Relaxed structures: Nb10Sn7

In Nb10Sn7, one Sn atom in 14 (6-fold site) was replaced by Ga or Cd. All runs used one cell of 34 atoms, in which the atoms and the lattice relaxed.

Ga substituting for Sn (6-fold site) in Nb10Sn7 (P-31m), 1 in 14, relaxed in r2SCAN:
{"group": "P-31m", "cell": {"a": 8.233, "c": 11.232}, "sites": [["Ga", "1a", 0, 0, 0], ["Nb", "2c", "1/3", "2/3", 0], ["Nb", "2d", "1/3", "2/3", 0.5], ["Nb", "4h", "1/3", "2/3", 0.2499], ["Nb", "6k", 0, 0.2507, 0.1406], ["Nb", "6k", 0, 0.2624, 0.6475], ["Sn", "1b", 0, 0, 0.5], ["Sn", "6k", 0, 0.3896, 0.3797], ["Sn", "6k", 0, 0.3942, 0.8827]]}

Ga substituting for Sn (6-fold site) in Nb10Sn7 (P-31m), 1 in 14, relaxed in PBEsol:
{"group": "P-31m", "cell": {"a": 8.177, "c": 11.131}, "sites": [["Ga", "1a", 0, 0, 0], ["Nb", "2c", "1/3", "2/3", 0], ["Nb", "2d", "1/3", "2/3", 0.5], ["Nb", "4h", "1/3", "2/3", 0.2501], ["Nb", "6k", 0, 0.2534, 0.1385], ["Nb", "6k", 0, 0.2653, 0.6448], ["Sn", "1b", 0, 0, 0.5], ["Sn", "6k", 0, 0.3878, 0.3796], ["Sn", "6k", 0, 0.3926, 0.8822]]}

Cd substituting for Sn (6-fold site) in Nb10Sn7 (P-31m), 1 in 14, relaxed in r2SCAN:
{"group": "P-31m", "cell": {"a": 8.203, "c": 11.478}, "sites": [["Cd", "1a", 0, 0, 0], ["Nb", "2c", "1/3", "2/3", 0], ["Nb", "2d", "1/3", "2/3", 0.5], ["Nb", "4h", "1/3", "2/3", 0.2486], ["Nb", "6k", 0, 0.2518, 0.6558], ["Nb", "6k", 0, 0.2558, 0.1551], ["Sn", "1b", 0, 0, 0.5], ["Sn", "6k", 0, 0.3915, 0.8854], ["Sn", "6k", 0, 0.3972, 0.3827]]}

Cd substituting for Sn (6-fold site) in Nb10Sn7 (P-31m), 1 in 14, relaxed in PBEsol:
{"group": "P-31m", "cell": {"a": 8.164, "c": 11.271}, "sites": [["Cd", "1a", 0, 0, 0], ["Nb", "2c", "1/3", "2/3", 0], ["Nb", "2d", "1/3", "2/3", 0.5], ["Nb", "4h", "1/3", "2/3", 0.2489], ["Nb", "6k", 0, 0.2597, 0.6495], ["Nb", "6k", 0, 0.263, 0.1489], ["Sn", "1b", 0, 0, 0.5], ["Sn", "6k", 0, 0.3873, 0.8849], ["Sn", "6k", 0, 0.392, 0.383]]}
